Relaxed structures from a DFT study of these cases:
- dichlorobis(cyclopentadienyl)hafnium adsorbed on a full inhibitor layer of acetylacetone (enol) (bound by Hacac → C5H7O2* + ½ H2; 2.7 per nm²) on bare Cu(111)
- the reaction [C5H7O2]* + HfCp2Cl2 → Cl* + [C5H7O2]Hf(C5H5)2Cl* (HfCp2Cl2 = dichlorobis(cyclopentadienyl)hafnium) at a full inhibitor layer of acetylacetone (enol) (bound by Hacac → C5H7O2* + ½ H2; 2.7 per nm²) on bare Cu(111)
- dichlorobis(cyclopentadienyl)hafnium adsorbed on a full inhibitor layer of acetylacetone (enol) (bound by Hacac → C5H7O2* + ½ H2; 2.7 per nm²), less one molecule per cell, on bare Cu(111)
- the reaction HfCp2Cl2 → Hf(C5H5)2Cl* + Cl* (HfCp2Cl2 = dichlorobis(cyclopentadienyl)hafnium) at a full inhibitor layer of acetylacetone (enol) (bound by Hacac → C5H7O2* + ½ H2; 2.7 per nm²), less one molecule per cell, on bare Cu(111)

They can include metastable forms and reference structures, such as a clean host or a free molecule. Learned potentials proposed many of the starting structures, and made any amorphous part.

A slab (C30Cl2Cu108H38HfO8), relaxed in r2SCAN+rVV10 with the first 54 atoms held:
187
Lattice="13.0813 0 0 -6.5407 11.3288 0 0 0 30" pbc="T T F"
Cu 2.907 0 6
Cu 7.267 0 6
Cu 11.628 0 6
Cu 0.727 1.259 6
Cu 5.087 1.259 6
Cu 9.448 1.259 6
Cu -1.454 2.518 6
Cu 2.907 2.518 6
Cu 7.267 2.518 6
Cu 0.727 3.776 6
Cu 5.087 3.776 6
Cu 9.448 3.776 6
Cu -1.454 5.035 6
Cu 2.907 5.035 6
Cu 7.267 5.035 6
Cu -3.634 6.294 6
Cu 0.727 6.294 6
Cu 5.087 6.294 6
Cu -1.454 7.553 6
Cu 2.907 7.553 6
Cu 7.267 7.553 6
Cu -3.634 8.811 6
Cu 0.727 8.811 6
Cu 5.087 8.811 6
Cu -5.814 10.07 6
Cu -1.453 10.07 6
Cu 2.907 10.07 6
Cu 1.454 0 8.056
Cu 5.814 0 8.056
Cu 10.174 0 8.056
Cu -0.727 1.259 8.056
Cu 3.634 1.259 8.056
Cu 7.994 1.259 8.056
Cu 1.454 2.518 8.056
Cu 5.814 2.518 8.056
Cu 10.174 2.518 8.056
Cu -0.727 3.776 8.056
Cu 3.634 3.776 8.056
Cu 7.994 3.776 8.056
Cu -2.907 5.035 8.056
Cu 1.454 5.035 8.056
Cu 5.814 5.035 8.056
Cu -0.727 6.294 8.056
Cu 3.634 6.294 8.056
Cu 7.994 6.294 8.056
Cu -2.907 7.553 8.056
Cu 1.454 7.553 8.056
Cu 5.814 7.553 8.056
Cu -5.087 8.811 8.056
Cu -0.727 8.811 8.056
Cu 3.634 8.811 8.056
Cu -2.907 10.07 8.056
Cu 1.454 10.07 8.056
Cu 5.814 10.07 8.056
Cu 6.544 1.242 10.066
Cu 2.178 1.254 10.126
Cu 10.901 1.251 10.085
Cu -0.009 2.511 10.085
Cu 4.331 2.503 10.104
Cu 8.718 2.519 10.1
Cu 2.171 3.739 10.11
Cu 6.545 3.771 10.096
Cu 10.879 3.756 10.133
Cu -0.002 5.012 10.093
Cu 4.362 5.028 10.088
Cu 8.722 5.017 10.12
Cu -2.189 6.286 10.086
Cu 2.173 6.281 10.065
Cu 6.539 6.283 10.11
Cu -0.003 7.541 10.077
Cu 4.366 7.542 10.105
Cu 8.715 7.544 10.107
Cu -2.188 8.815 10.102
Cu 2.179 8.817 10.098
Cu 4.352 10.029 10.12
Cu -4.38 10.055 10.116
Cu -0.022 10.06 10.107
Cu -2.186 11.311 10.088
Cu 2.187 11.301 10.099
Cu 6.55 11.304 10.108
Cu 6.527 8.802 10.183
Cu 2.911 0.046 12.091
Cu 0.729 1.215 12.097
Cu 9.427 1.232 12.092
Cu 5.125 1.264 12.082
Cu 7.245 2.474 12.104
Cu 11.597 2.488 12.134
Cu 5.088 3.748 12.106
Cu 0.726 3.816 12.135
Cu -1.451 5.037 12.102
Cu 2.879 5.027 12.072
Cu 7.24 4.961 12.132
Cu 5.05 6.218 12.127
Cu -3.563 6.281 12.123
Cu 0.717 6.287 12.124
Cu -1.433 7.54 12.103
Cu 2.827 7.525 12.06
Cu 7.293 7.548 12.143
Cu -3.623 8.77 12.123
Cu 0.709 8.8 12.121
Cu 0.729 11.322 12.124
Cu 5.06 11.319 12.058
Cu 9.438 3.739 12.223
Cu 5.04 8.79 12.229
Cu -1.398 10.071 12.172
Cu 2.866 10.064 12.213
Cu 7.262 10.059 12.244
Cu 2.92 2.53 12.252
O 0.023 2.393 13.655
O 7.878 6.194 13.723
O -2.92 10.243 13.661
O 4.845 7.283 13.829
O 3.831 9.871 14.064
O 9.083 3.577 14.222
O 2.869 2.569 14.285
O -5.805 10.224 14.254
H 3.494 5.061 14.582
H 5.187 0.723 14.902
C -0.039 2.147 14.931
C 4.121 7.06 14.867
C -2.88 10.607 14.91
H 11.482 0.724 14.986
H 10.923 2.382 15.02
C 7.613 6.045 14.979
H -0.838 4.276 15.098
C -0.847 5.35 15.144
H 1.317 5.867 15.117
C 0.29 6.192 15.135
H 6.678 7.951 15.14
C 3.269 9.382 15.101
H -0.764 10.407 15.06
H 7.506 1.669 15.159
C 8.252 3.633 15.171
H -3.019 5.812 15.185
C -2.002 6.17 15.191
C -0.157 7.525 15.222
H 1.692 10.789 15.199
C 4.04 5.648 15.336
C -1.577 7.511 15.254
H -2.224 8.369 15.342
H 0.475 8.398 15.272
C 11.696 1.712 15.414
C 2.396 2.512 15.443
H 5.038 5.206 15.377
C -5.335 10.351 15.41
C -1.551 11.088 15.392
C 3.405 8.055 15.534
C 7.64 4.817 15.63
C 7.292 7.284 15.741
C 1.033 2.288 15.787
C -3.973 10.565 15.753
C 7.956 2.35 15.891
H 8.235 7.81 15.944
C 2.395 10.311 15.889
H 8.881 1.88 16.226
H 4.357 2.863 16.235
H 5.79 9.991 16.219
H 3.535 5.558 16.296
H 3.015 11.109 16.305
H 2.863 7.759 16.423
H 11.633 1.653 16.502
H -1.507 11.209 16.473
C 3.354 2.652 16.602
H 7.19 4.779 16.616
C 6.775 10.296 16.568
H 7.278 2.475 16.735
H 6.804 7.071 16.693
H 1.857 9.82 16.699
H 0.832 2.163 16.845
H -3.778 10.772 16.799
H 10.349 3.961 16.902
H -6.376 11.279 17.037
H 3.37 1.727 17.184
H 3.024 3.449 17.272
H 7.128 9.603 17.333
Hf -0.837 6.414 17.378
H 9.134 6.222 17.67
C -2.459 4.565 17.754
Cl 1.409 5.842 18.053
C -3.097 5.768 18.156
Cl -0.849 8.689 18.167
H -0.678 3.516 18.575
C -1.388 4.327 18.638
C -2.438 6.24 19.316
C -1.375 5.365 19.605
H -2.673 7.148 19.847
H -0.65 5.483 20.395

A slab (C30Cl2Cu108H38HfO8), relaxed in r2SCAN+rVV10 with the first 54 atoms held:
187
Lattice="13.0813 0 0 -6.5407 11.3288 0 0 0 30" pbc="T T F"
Cu 2.907 0 6
Cu 7.267 0 6
Cu 11.628 0 6
Cu 0.727 1.259 6
Cu 5.087 1.259 6
Cu 9.448 1.259 6
Cu -1.454 2.518 6
Cu 2.907 2.518 6
Cu 7.267 2.518 6
Cu 0.727 3.776 6
Cu 5.087 3.776 6
Cu 9.448 3.776 6
Cu -1.454 5.035 6
Cu 2.907 5.035 6
Cu 7.267 5.035 6
Cu -3.634 6.294 6
Cu 0.727 6.294 6
Cu 5.087 6.294 6
Cu -1.454 7.553 6
Cu 2.907 7.553 6
Cu 7.267 7.553 6
Cu -3.634 8.811 6
Cu 0.727 8.811 6
Cu 5.087 8.811 6
Cu -5.814 10.07 6
Cu -1.453 10.07 6
Cu 2.907 10.07 6
Cu 1.454 0 8.056
Cu 5.814 0 8.056
Cu 10.174 0 8.056
Cu -0.727 1.259 8.056
Cu 3.634 1.259 8.056
Cu 7.994 1.259 8.056
Cu 1.454 2.518 8.056
Cu 5.814 2.518 8.056
Cu 10.174 2.518 8.056
Cu -0.727 3.776 8.056
Cu 3.634 3.776 8.056
Cu 7.994 3.776 8.056
Cu -2.907 5.035 8.056
Cu 1.454 5.035 8.056
Cu 5.814 5.035 8.056
Cu -0.727 6.294 8.056
Cu 3.634 6.294 8.056
Cu 7.994 6.294 8.056
Cu -2.907 7.553 8.056
Cu 1.454 7.553 8.056
Cu 5.814 7.553 8.056
Cu -5.087 8.811 8.056
Cu -0.727 8.811 8.056
Cu 3.634 8.811 8.056
Cu -2.907 10.07 8.056
Cu 1.454 10.07 8.056
Cu 5.814 10.07 8.056
Cu 8.719 0.012 10.094
Cu 6.537 1.24 10.062
Cu 10.886 1.249 10.121
Cu 2.17 1.251 10.12
Cu -0.005 2.495 10.09
Cu 4.337 2.502 10.104
Cu 8.724 2.516 10.126
Cu 2.188 3.771 10.134
Cu 6.529 3.76 10.059
Cu 10.882 3.761 10.132
Cu -0.007 5.023 10.082
Cu 4.335 5.019 10.114
Cu 8.724 5.012 10.115
Cu -2.201 6.278 10.099
Cu 2.182 6.271 10.117
Cu 6.53 6.285 10.055
Cu 0.006 7.547 10.095
Cu 4.34 7.54 10.089
Cu 8.727 7.529 10.124
Cu -2.194 8.813 10.097
Cu 2.164 8.794 10.086
Cu 6.545 8.813 10.097
Cu -0.009 10.038 10.128
Cu -4.381 10.053 10.116
Cu 4.365 10.069 10.093
Cu -2.184 11.308 10.084
Cu 6.542 11.31 10.148
Cu 7.199 5.01 12.05
Cu 2.923 0.005 12.082
Cu 0.749 1.226 12.133
Cu 5.112 1.253 12.101
Cu -1.462 2.548 12.112
Cu 7.201 2.507 12.075
Cu 0.712 3.802 12.088
Cu 5.097 3.762 12.126
Cu -1.431 5.038 12.125
Cu 0.696 6.266 12.098
Cu 5.1 6.29 12.1
Cu -1.45 7.528 12.086
Cu 7.232 7.497 12.088
Cu 2.936 7.55 12.113
Cu -3.656 8.719 12.138
Cu 5.063 8.78 12.102
Cu 2.889 10.082 12.071
Cu 0.702 11.321 12.107
Cu 9.374 1.234 12.205
Cu 2.985 2.515 12.185
Cu 9.424 3.756 12.219
Cu 2.933 5.043 12.248
Cu 9.434 6.28 12.197
Cu 0.716 8.827 12.203
Cu 7.262 9.999 12.215
Cu -1.417 10.057 12.163
Cu 5.015 11.258 12.151
O 12.296 1.153 13.649
O -3.035 10.053 13.644
O 1.735 2.199 13.793
O 1.766 7.816 13.795
O 9.289 5.143 13.932
O 9.235 2.341 14.043
O 7.198 9.646 14.234
O 2.93 5.244 14.251
H 6.994 6.605 14.693
H 2.429 10.195 14.654
H 7.384 0.672 14.753
C 12.454 0.955 14.917
C 8.343 2.555 14.932
C 8.418 5.048 14.862
C 2.391 8.098 14.895
C -2.99 10.128 14.939
C 1.672 1.871 15.022
H -0.895 9.895 15.048
H 5.087 0.223 15.149
Cl -0.742 4.344 15.06
H 0.111 7.256 15.124
H 5.198 4.588 15.246
C 3.513 5.879 15.168
H -2.498 6.879 15.15
H 4.748 10.566 15.229
H 10.39 0.744 15.251
H 3.729 2.359 15.263
H 8.539 7.13 15.338
C 7.961 3.829 15.373
C 7.814 6.318 15.369
C 2.16 9.469 15.432
C -5.393 9.557 15.385
C 3.238 7.217 15.543
C -1.666 10.533 15.489
C 11.314 0.272 15.587
C 0.53 1.292 15.598
C 7.675 1.364 15.551
H 1.096 9.609 15.629
C -4.059 9.846 15.764
C 2.858 2.146 15.883
C 4.578 5.154 15.946
C -1.909 7.137 16.019
C -0.509 7.344 16.002
H 6.799 1.64 16.137
H 5.89 8.626 16.09
H 8.379 0.836 16.201
H 7.209 3.873 16.15
H 2.728 9.671 16.34
H 7.402 6.209 16.372
H 3.735 7.585 16.432
H 2.632 3.026 16.493
H 5.196 5.838 16.526
C 6.764 9.128 16.504
H 3.056 1.313 16.56
H 10.436 2.734 16.582
H 4.113 4.447 16.634
H -1.617 10.485 16.577
H 11.38 0.281 16.675
H 0.586 1.046 16.65
H -3.852 9.837 16.828
H 6.43 10.007 17.06
H 7.275 8.474 17.212
Hf -0.911 5.243 17.276
C -0.088 7.61 17.319
C -2.354 7.267 17.35
C 10.692 3.232 17.503
H 0.93 7.769 17.635
H 9.095 4.763 17.661
H -3.373 7.169 17.691
Cl 1.381 4.939 17.982
H -0.494 2.243 18.117
C 10.001 4.333 18.057
C -1.222 7.539 18.166
C -1.26 2.976 18.309
C -2.388 4.739 19.229
H -1.226 7.687 19.235
C -1.266 3.902 19.382
H -2.67 5.549 19.884
H -0.514 3.98 20.15

A slab (C30Cl2Cu108H38HfO8), relaxed in r2SCAN+rVV10 with the first 54 atoms held:
187
Lattice="13.0813 0 0 -6.5407 11.3288 0 0 0 30" pbc="T T F"
Cu 2.907 0 6
Cu 7.267 0 6
Cu 11.628 0 6
Cu 0.727 1.259 6
Cu 5.087 1.259 6
Cu 9.448 1.259 6
Cu -1.454 2.518 6
Cu 2.907 2.518 6
Cu 7.267 2.518 6
Cu 0.727 3.776 6
Cu 5.087 3.776 6
Cu 9.448 3.776 6
Cu -1.454 5.035 6
Cu 2.907 5.035 6
Cu 7.267 5.035 6
Cu -3.634 6.294 6
Cu 0.727 6.294 6
Cu 5.087 6.294 6
Cu -1.454 7.553 6
Cu 2.907 7.553 6
Cu 7.267 7.553 6
Cu -3.634 8.811 6
Cu 0.727 8.811 6
Cu 5.087 8.811 6
Cu -5.814 10.07 6
Cu -1.453 10.07 6
Cu 2.907 10.07 6
Cu 1.454 0 8.056
Cu 5.814 0 8.056
Cu 10.174 0 8.056
Cu -0.727 1.259 8.056
Cu 3.634 1.259 8.056
Cu 7.994 1.259 8.056
Cu 1.454 2.518 8.056
Cu 5.814 2.518 8.056
Cu 10.174 2.518 8.056
Cu -0.727 3.776 8.056
Cu 3.634 3.776 8.056
Cu 7.994 3.776 8.056
Cu -2.907 5.035 8.056
Cu 1.454 5.035 8.056
Cu 5.814 5.035 8.056
Cu -0.727 6.294 8.056
Cu 3.634 6.294 8.056
Cu 7.994 6.294 8.056
Cu -2.907 7.553 8.056
Cu 1.454 7.553 8.056
Cu 5.814 7.553 8.056
Cu -5.087 8.811 8.056
Cu -0.727 8.811 8.056
Cu 3.634 8.811 8.056
Cu -2.907 10.07 8.056
Cu 1.454 10.07 8.056
Cu 5.814 10.07 8.056
Cu 2.17 1.249 10.127
Cu 6.541 1.241 10.068
Cu 10.899 1.248 10.082
Cu -0.009 2.507 10.097
Cu 4.339 2.502 10.095
Cu 8.715 2.517 10.096
Cu 2.169 3.748 10.089
Cu 6.546 3.771 10.092
Cu 10.872 3.759 10.131
Cu -0.004 5.012 10.099
Cu 4.364 5.027 10.085
Cu 8.717 5.019 10.114
Cu -2.186 6.283 10.085
Cu 2.171 6.291 10.073
Cu 6.532 6.286 10.111
Cu -0.007 7.542 10.075
Cu 4.359 7.542 10.092
Cu 8.715 7.543 10.109
Cu -2.193 8.815 10.104
Cu 2.182 8.817 10.113
Cu 4.345 10.049 10.135
Cu -4.381 10.057 10.119
Cu -0.026 10.058 10.106
Cu -2.187 11.31 10.09
Cu 2.181 11.295 10.105
Cu 6.542 11.306 10.122
Cu 6.536 8.8 10.159
Cu 2.892 5.035 12.046
Cu 2.917 0.037 12.103
Cu 0.76 1.242 12.115
Cu 9.405 1.233 12.075
Cu 5.114 1.262 12.102
Cu 7.233 2.472 12.098
Cu 11.582 2.538 12.115
Cu 0.718 3.806 12.134
Cu 5.088 3.75 12.11
Cu -1.449 5.028 12.124
Cu 7.233 4.966 12.125
Cu 5.054 6.233 12.13
Cu -3.568 6.271 12.11
Cu 0.718 6.291 12.119
Cu -1.435 7.534 12.101
Cu 2.84 7.536 12.091
Cu 7.28 7.532 12.148
Cu -3.633 8.752 12.13
Cu 0.701 8.798 12.118
Cu 0.709 11.316 12.121
Cu 5.043 11.316 12.098
Cu 2.969 2.524 12.188
Cu 9.418 3.744 12.22
Cu 5.061 8.803 12.157
Cu 7.264 10.05 12.23
Cu -1.411 10.064 12.176
Cu 2.863 10.061 12.268
O -0.568 1.558 13.68
O -2.997 10.14 13.67
O 7.8 6.139 13.754
O 4.545 7.383 13.766
O 1.863 2.913 13.907
O 8.968 3.472 14.214
O 3.359 9.944 14.246
O 7.178 10.066 14.241
H 3.329 5.081 14.547
C 3.905 7.088 14.848
H 7.481 1.479 14.903
C -2.98 10.446 14.935
H 5.183 0.464 14.958
C -0.555 1.679 14.966
H -0.997 4.038 14.999
C 7.462 5.927 14.982
C 1.775 2.522 15.115
C 8.058 3.495 15.095
C -1.006 5.113 15.066
H -3.176 5.583 15.115
H 1.161 5.627 15.057
C -2.158 5.937 15.133
C 0.134 5.955 15.081
H 10.483 2.065 15.24
H 4.941 5.248 15.196
C -1.73 7.276 15.235
C -0.309 7.286 15.202
H 6.457 7.789 15.176
H -0.895 10.119 15.175
H 10.896 0.372 15.318
C 3.932 5.658 15.267
H -2.376 8.134 15.343
H 0.328 8.153 15.274
C 2.905 9.342 15.263
H 3.88 2.786 15.368
C -5.447 10.189 15.402
C -1.646 10.86 15.461
C 11.231 1.365 15.631
C 7.442 4.669 15.575
C 3.165 7.999 15.595
H 1.302 10.695 15.6
C 0.569 2.069 15.682
C 7.676 2.184 15.719
C 7.084 7.129 15.773
C -4.088 10.401 15.76
C 3 2.581 15.979
H 8.004 7.684 15.995
H 5.664 9.839 16.181
C 2.026 10.133 16.193
H 8.509 1.776 16.296
H 3.522 5.515 16.265
H 6.8 2.26 16.362
H 3.13 1.641 16.518
H 6.922 4.587 16.522
H 2.699 7.615 16.493
C 6.65 10.116 16.55
H -1.632 10.998 16.541
H 11.278 1.434 16.719
H 2.883 3.372 16.724
H 6.591 6.877 16.712
H 2.639 10.868 16.724
H 0.536 1.983 16.762
H 10.12 3.753 16.818
H -3.902 10.582 16.813
H 1.512 9.516 16.929
H 6.591 11.084 17.051
Hf -0.993 6.133 17.33
H 6.981 9.393 17.297
H 8.97 6.031 17.626
C 10.41 4.332 17.68
Cl 1.24 5.471 17.975
C 9.808 5.547 18.102
Cl -0.936 8.388 18.173
H -0.92 3.22 18.48
C -1.607 4.049 18.558
C -2.599 5.981 19.268
C -1.561 5.072 19.541
H -2.805 6.887 19.815
H -0.831 5.157 20.33

A slab (C30Cl2Cu108H38HfO8), relaxed in r2SCAN+rVV10 with the first 54 atoms held:
187
Lattice="13.0813 0 0 -6.5407 11.3288 0 0 0 30" pbc="T T F"
Cu 2.907 0 6
Cu 7.267 0 6
Cu 11.628 0 6
Cu 0.727 1.259 6
Cu 5.087 1.259 6
Cu 9.448 1.259 6
Cu -1.454 2.518 6
Cu 2.907 2.518 6
Cu 7.267 2.518 6
Cu 0.727 3.776 6
Cu 5.087 3.776 6
Cu 9.448 3.776 6
Cu -1.454 5.035 6
Cu 2.907 5.035 6
Cu 7.267 5.035 6
Cu -3.634 6.294 6
Cu 0.727 6.294 6
Cu 5.087 6.294 6
Cu -1.454 7.553 6
Cu 2.907 7.553 6
Cu 7.267 7.553 6
Cu -3.634 8.811 6
Cu 0.727 8.811 6
Cu 5.087 8.811 6
Cu -5.814 10.07 6
Cu -1.453 10.07 6
Cu 2.907 10.07 6
Cu 1.454 0 8.056
Cu 5.814 0 8.056
Cu 10.174 0 8.056
Cu -0.727 1.259 8.056
Cu 3.634 1.259 8.056
Cu 7.994 1.259 8.056
Cu 1.454 2.518 8.056
Cu 5.814 2.518 8.056
Cu 10.174 2.518 8.056
Cu -0.727 3.776 8.056
Cu 3.634 3.776 8.056
Cu 7.994 3.776 8.056
Cu -2.907 5.035 8.056
Cu 1.454 5.035 8.056
Cu 5.814 5.035 8.056
Cu -0.727 6.294 8.056
Cu 3.634 6.294 8.056
Cu 7.994 6.294 8.056
Cu -2.907 7.553 8.056
Cu 1.454 7.553 8.056
Cu 5.814 7.553 8.056
Cu -5.087 8.811 8.056
Cu -0.727 8.811 8.056
Cu 3.634 8.811 8.056
Cu -2.907 10.07 8.056
Cu 1.454 10.07 8.056
Cu 5.814 10.07 8.056
Cu 6.541 1.242 10.064
Cu 2.175 1.256 10.126
Cu 10.898 1.254 10.084
Cu -0.012 2.511 10.085
Cu 4.329 2.504 10.104
Cu 8.716 2.517 10.098
Cu 2.168 3.742 10.108
Cu 6.543 3.773 10.095
Cu 10.878 3.758 10.134
Cu -0.002 5.014 10.092
Cu 4.358 5.028 10.086
Cu 8.717 5.017 10.117
Cu -2.187 6.286 10.081
Cu 2.174 6.294 10.078
Cu 6.533 6.285 10.115
Cu -0.006 7.543 10.076
Cu 4.359 7.54 10.092
Cu 8.711 7.544 10.111
Cu -2.193 8.816 10.102
Cu 2.181 8.816 10.12
Cu 4.339 10.038 10.115
Cu -4.38 10.057 10.117
Cu -0.024 10.059 10.106
Cu -2.188 11.312 10.088
Cu 2.185 11.296 10.109
Cu 6.547 11.305 10.106
Cu 6.537 8.801 10.161
Cu 2.905 0.045 12.091
Cu 0.723 1.212 12.096
Cu 9.424 1.235 12.093
Cu 5.118 1.264 12.082
Cu 7.24 2.475 12.096
Cu 11.591 2.485 12.133
Cu 0.721 3.817 12.134
Cu 5.085 3.753 12.106
Cu -1.454 5.04 12.101
Cu 2.876 5.02 12.068
Cu 7.236 4.969 12.135
Cu 5.048 6.228 12.125
Cu -3.571 6.279 12.107
Cu 0.714 6.293 12.123
Cu -1.44 7.542 12.102
Cu 2.84 7.535 12.101
Cu -3.634 8.763 12.13
Cu 0.702 8.801 12.121
Cu 5.065 8.812 12.149
Cu 0.719 11.323 12.119
Cu 5.049 11.312 12.06
Cu 2.916 2.529 12.249
Cu 9.429 3.737 12.219
Cu 7.274 7.544 12.156
Cu -1.409 10.07 12.172
Cu 7.255 10.06 12.241
Cu 2.87 10.061 12.277
O 0.005 2.392 13.649
O 7.775 6.208 13.75
O 4.447 7.42 13.71
O -2.96 10.228 13.66
O 9.125 3.695 14.222
O 2.844 2.575 14.277
O 3.353 10.04 14.262
O -5.852 10.163 14.255
H 3.348 5.122 14.562
C 3.881 7.151 14.846
H 5.124 0.723 14.949
H 7.584 1.645 14.91
C -0.061 2.148 14.925
C -2.929 10.586 14.912
H 11.448 0.728 14.982
H 10.904 2.389 15.01
H -0.964 4.283 15.021
C 7.466 6.007 14.987
H -0.812 10.407 15.034
C 8.228 3.633 15.114
C -0.954 5.355 15.109
H 1.219 5.837 15.122
H -3.119 5.85 15.149
C 0.197 6.179 15.139
H 4.947 5.337 15.216
C -2.096 6.192 15.177
H 6.419 7.858 15.156
C 3.928 5.726 15.278
C -1.65 7.522 15.289
C -0.23 7.516 15.269
C 3 9.45 15.322
C 11.673 1.716 15.406
C 2.372 2.523 15.436
H -2.286 8.384 15.408
H 0.415 8.376 15.36
C -5.385 10.311 15.41
C -1.602 11.067 15.402
C 7.527 4.758 15.598
C 3.232 8.092 15.631
C 7.962 2.288 15.717
C 1.011 2.292 15.781
C 7.047 7.208 15.764
C -4.024 10.537 15.753
H 1.47 10.829 15.86
H 7.955 7.779 15.999
H 8.893 1.833 16.058
H 4.322 2.935 16.221
H 5.732 9.98 16.209
H 3.521 5.584 16.278
C 2.272 10.274 16.352
H 11.607 1.661 16.494
H 7.238 2.311 16.531
H -1.55 11.145 16.486
C 3.332 2.675 16.591
H 7.029 4.652 16.555
H 2.831 7.731 16.57
C 6.718 10.276 16.563
H 6.546 6.952 16.698
H 0.81 2.171 16.839
H 10.274 3.913 16.821
H -3.832 10.749 16.798
H 2.962 11.015 16.766
H -6.425 11.265 17.022
H 3.391 1.735 17.147
H 1.863 9.677 17.166
H 2.976 3.438 17.286
H 7.057 9.586 17.338
Hf -0.938 6.358 17.38
H 9.036 6.142 17.639
C -2.548 4.492 17.693
C -3.198 5.68 18.121
Cl 1.308 5.781 18.054
Cl -0.974 8.611 18.235
H -0.77 3.431 18.504
C -1.486 4.234 18.582
C -2.554 6.123 19.302
C -1.489 5.246 19.578
H -2.799 7.013 19.856
H -0.773 5.346 20.378

A slab (C20Cu108H28O8), relaxed in r2SCAN+rVV10 with the first 54 atoms held:
164
Lattice="13.0813 0 0 -6.5407 11.3288 0 0 0 25" pbc="T T F"
Cu 2.907 0 6
Cu 7.267 0 6
Cu 11.628 0 6
Cu 0.727 1.259 6
Cu 5.087 1.259 6
Cu 9.448 1.259 6
Cu -1.454 2.518 6
Cu 2.907 2.518 6
Cu 7.267 2.518 6
Cu 0.727 3.776 6
Cu 5.087 3.776 6
Cu 9.448 3.776 6
Cu -1.454 5.035 6
Cu 2.907 5.035 6
Cu 7.267 5.035 6
Cu -3.634 6.294 6
Cu 0.727 6.294 6
Cu 5.087 6.294 6
Cu -1.454 7.553 6
Cu 2.907 7.553 6
Cu 7.267 7.553 6
Cu -3.634 8.811 6
Cu 0.727 8.811 6
Cu 5.087 8.811 6
Cu -5.814 10.07 6
Cu -1.453 10.07 6
Cu 2.907 10.07 6
Cu 1.454 0 8.056
Cu 5.814 0 8.056
Cu 10.174 0 8.056
Cu -0.727 1.259 8.056
Cu 3.634 1.259 8.056
Cu 7.994 1.259 8.056
Cu 1.454 2.518 8.056
Cu 5.814 2.518 8.056
Cu 10.174 2.518 8.056
Cu -0.727 3.776 8.056
Cu 3.634 3.776 8.056
Cu 7.994 3.776 8.056
Cu -2.907 5.035 8.056
Cu 1.454 5.035 8.056
Cu 5.814 5.035 8.056
Cu -0.727 6.294 8.056
Cu 3.634 6.294 8.056
Cu 7.994 6.294 8.056
Cu -2.907 7.553 8.056
Cu 1.454 7.553 8.056
Cu 5.814 7.553 8.056
Cu -5.087 8.811 8.056
Cu -0.727 8.811 8.056
Cu 3.634 8.811 8.056
Cu -2.907 10.07 8.056
Cu 1.454 10.07 8.056
Cu 5.814 10.07 8.056
Cu 8.726 -0.001 10.086
Cu 2.172 1.242 10.077
Cu 6.517 1.245 10.091
Cu -0.03 2.502 10.092
Cu 4.357 2.493 10.094
Cu 8.717 2.483 10.089
Cu 2.176 3.777 10.088
Cu 6.539 3.782 10.078
Cu 10.907 3.757 10.112
Cu -0.016 5.03 10.115
Cu 4.339 5.021 10.091
Cu 8.723 5.041 10.096
Cu -2.193 6.281 10.132
Cu 2.175 6.278 10.12
Cu 6.545 6.287 10.082
Cu 0 7.534 10.086
Cu 4.342 7.543 10.085
Cu -2.201 8.807 10.122
Cu 2.171 8.782 10.095
Cu 6.546 8.785 10.099
Cu -0.009 10.046 10.096
Cu -4.359 10.054 10.107
Cu 4.37 10.074 10.094
Cu -2.193 11.323 10.096
Cu 6.509 11.316 10.102
Cu 10.89 1.236 10.194
Cu 8.726 7.539 10.168
Cu 9.407 3.727 12.049
Cu 2.856 0.021 12.12
Cu 0.729 1.236 12.078
Cu 2.883 2.518 12.096
Cu 7.225 2.517 12.098
Cu 0.734 3.738 12.096
Cu 5.07 3.761 12.114
Cu 7.223 4.976 12.108
Cu 0.718 6.235 12.12
Cu 5.076 6.271 12.063
Cu -1.454 7.587 12.094
Cu 5.074 8.781 12.115
Cu 0.754 8.852 12.131
Cu 2.917 10.04 12.064
Cu -1.429 10.067 12.113
Cu 7.241 10.059 12.1
Cu 0.722 11.323 12.079
Cu 5.091 1.298 12.167
Cu 9.383 1.26 12.21
Cu 11.622 2.511 12.201
Cu -1.432 4.989 12.173
Cu 2.913 4.975 12.189
Cu -3.587 6.263 12.207
Cu 2.929 7.563 12.157
Cu 7.195 7.578 12.169
Cu -3.656 8.835 12.213
Cu 5.1 11.253 12.274
O 4.391 0.04 13.696
O 7.969 6.249 13.679
O 0.184 7.515 13.688
O 2.645 6.166 13.884
O -2.385 5.611 13.965
O 9.114 0.814 14.188
O 11.504 2.409 14.21
O -3.66 9.007 14.207
C 11.336 0.065 14.611
C 12.006 1.323 14.626
C 3.372 11.272 14.633
H 0.935 2.053 14.683
H 1.829 9.806 14.831
H 5.97 4.973 14.92
C 7.902 5.794 14.886
C 4.167 0.25 14.953
H 4.565 2.33 14.966
C 0.255 7.469 14.976
H 5.343 10.563 15.043
C -2.754 5.238 15.119
C 2.215 5.947 15.065
C 0.285 1.393 15.267
H 2.557 3.882 15.288
H 6.008 6.686 15.293
H 3.446 9.196 15.269
C -3.896 9.623 15.277
C 2.779 10.059 15.304
H 0.76 0.419 15.37
H 5.941 1.33 15.381
H -1.773 7.88 15.437
H -0.753 9.291 15.354
C 4.861 1.439 15.534
H -0.796 4.491 15.521
C 6.528 5.741 15.472
C 8.999 5.322 15.592
H 7.213 8.914 15.574
C 1.183 6.69 15.66
C -0.781 8.255 15.704
C -3.23 10.795 15.712
C 2.839 4.806 15.808
H 3.926 4.87 15.76
C -1.708 4.721 16.065
C -4.956 9.029 16.169
H 0.168 1.837 16.262
H 2.582 10.302 16.354
H 6.526 5.498 16.533
H 8.429 8.023 16.472
H 4.646 1.582 16.592
H -2.065 3.829 16.582
H 8.816 4.957 16.594
H 1.035 6.571 16.726
H -3.429 11.127 16.723
H 2.509 4.746 16.844
H -1.5 5.488 16.818
H -0.648 8.233 16.785
H -5.165 9.632 17.051
